Relaxed structures: I41/amd ThSiO4(110) on P63mc ZnO(10-10)

1 cell of ThSiO4(110) on 2 of ZnO(10-10), with [1-11] along [1-21-3]; the film is strained by +3.3% and +2.1% in the plane and −4.1% along its normal. The learned potential PET-MAD placed the film on the substrate, for up to three pairs of terminations. DFT then relaxed up to 6 Å on each side of the interface, with the rest of the substrate held and the rest of the film rigid, and the same atoms of each slab alone.

The interface (64 O, 8 Si, 8 Th and 32 Zn atoms), relaxed in r2SCAN+rVV10:
112
Lattice="3.232 5.2019 0 -3.232 5.2019 0 0 0 53.76" pbc="T T F"
O -1.619 3.217 6.576
O 1.613 3.217 6.576
Zn -1.623 5.027 6.899
Zn 1.609 5.027 6.899
Zn -0.003 2.608 7.378
Zn -0.003 7.809 7.378
O -0.007 0.644 7.504
O -0.007 5.846 7.504
O -0.001 3.235 9.334
O -0.001 8.436 9.334
Zn -0.002 5.194 9.407
Zn -0.002 10.396 9.407
Zn -1.617 2.624 10.251
Zn 1.615 2.625 10.251
O -1.617 5.846 10.283
O 1.615 5.846 10.283
O -1.616 3.228 12.137
O 1.616 3.228 12.137
Zn -1.616 5.204 12.137
Zn 1.616 5.204 12.137
O 0 0.627 13.07
Zn 0 2.603 13.07
O 0 5.829 13.07
Zn 0 7.805 13.07
Zn 0 0.002 14.936
O 0 3.228 14.936
Zn 0 5.204 14.936
O 0 8.43 14.936
Zn -1.616 2.603 15.869
Zn 1.616 2.603 15.869
O -1.616 5.829 15.869
O 1.616 5.829 15.869
O -1.616 3.228 17.735
O 1.616 3.228 17.735
Zn -1.616 5.204 17.735
Zn 1.616 5.204 17.735
O 0 0.627 18.668
Zn 0 2.603 18.668
O 0 5.829 18.668
Zn 0 7.805 18.668
Zn 0 0.002 20.534
O 0 3.228 20.534
Zn 0 5.204 20.534
O 0 8.43 20.534
Zn -1.616 2.603 21.467
Zn 1.616 2.603 21.467
O -1.616 5.829 21.467
O 1.616 5.829 21.467
O -1.631 3.197 23.349
O 1.597 3.282 23.3
Zn -1.624 5.173 23.322
Zn 1.64 5.263 23.369
Zn 0.033 2.523 24.165
O -0.03 5.883 24.194
O 0.049 0.576 24.334
Zn -0.07 7.853 24.251
O 0.017 3.192 26.025
Zn 0.028 5.15 26.023
O -0.11 8.496 26.169
Zn -3.175 5.27 26.383
Zn 1.56 7.694 26.5
O 1.557 5.907 26.801
Zn 1.546 2.542 27.135
O -1.393 5.774 27.224
O 0.963 3.622 28.651
O -0.095 0.183 28.775
Th -1.268 4.707 29.422
Si 1.992 4.537 29.52
O 0.877 5.478 30.314
O -0.165 8.797 30.381
O -0.689 2.897 30.966
O -1.751 6.311 30.978
Si 0.393 2.015 31.834
Th 0.422 7.192 31.905
O -0.638 1.081 32.718
O 1.444 2.9 32.737
O -2.267 3.69 33.435
O -0.154 5.488 33.431
Si -1.21 4.591 34.305
Th 2.02 4.59 34.294
O -0.134 3.708 35.184
O -2.282 5.472 35.185
O 1.482 6.31 35.823
O -0.667 8.071 35.822
Th 0.405 1.991 36.716
Si 0.406 7.191 36.703
O -1.774 2.898 37.58
O -0.645 6.284 37.582
O -0.159 0.297 38.255
O 0.97 3.683 38.256
Th -1.212 4.59 39.123
Si 2.022 4.591 39.134
O 0.95 5.472 40.014
O -0.134 8.91 40.013
O -0.667 2.869 40.651
O -1.75 6.31 40.652
Si 0.406 1.989 41.532
Th 0.405 7.193 41.545
O -0.656 1.103 42.41
O 1.468 2.88 42.406
O -2.267 3.712 43.055
O -0.154 5.474 43.061
Si -1.211 4.591 43.942
Th 2.02 4.592 43.936
O -0.159 3.657 44.809
O -2.263 5.525 44.808
O 1.39 6.177 45.504
O -0.574 8.214 45.501
Th 0.405 1.99 46.277
Si 0.406 7.196 46.438
O -1.555 2.639 47.241
O -0.87 6.55 47.235

The strained slab of I41/amd ThSiO4(110) alone (32 O, 8 Si and 8 Th atoms), relaxed in r2SCAN+rVV10:
48
Lattice="3.232 5.2019 0 -3.232 5.2019 0 0 0 32" pbc="T T F"
O 0.76 3.926 6.656
O -3.191 5.239 6.656
Si 2.017 4.582 7.469
Th -1.216 4.582 7.6
O 1.04 5.602 8.395
O -0.238 8.764 8.393
O -0.654 2.911 9.092
O -1.778 6.253 9.093
Si 0.4 1.981 9.959
Th 0.4 7.183 9.973
O -0.656 1.094 10.844
O 1.457 2.868 10.843
O -2.273 3.692 11.501
O -0.157 5.471 11.501
Si -1.215 4.582 12.386
Th 2.015 4.581 12.375
O -0.14 3.7 13.265
O -2.288 5.463 13.266
O 1.476 6.301 13.904
O -0.673 8.062 13.903
Th 0.4 1.982 14.797
Si 0.4 7.182 14.784
O -1.779 2.889 15.661
O -0.651 6.276 15.663
O -0.164 0.288 16.336
O 0.964 3.674 16.337
Th -1.217 4.581 17.204
Si 2.017 4.582 17.215
O 0.945 5.463 18.095
O -0.14 8.901 18.094
O -0.672 2.86 18.732
O -1.756 6.301 18.733
Si 0.4 1.98 19.613
Th 0.4 7.184 19.626
O -0.661 1.094 20.491
O 1.462 2.871 20.487
O -2.273 3.703 21.136
O -0.16 5.465 21.142
Si -1.216 4.582 22.023
Th 2.015 4.583 22.017
O -0.164 3.648 22.89
O -2.268 5.516 22.889
O 1.384 6.168 23.584
O -0.579 8.205 23.582
Th 0.399 1.981 24.358
Si 0.401 7.187 24.519
O -1.56 2.63 25.322
O -0.876 6.541 25.316
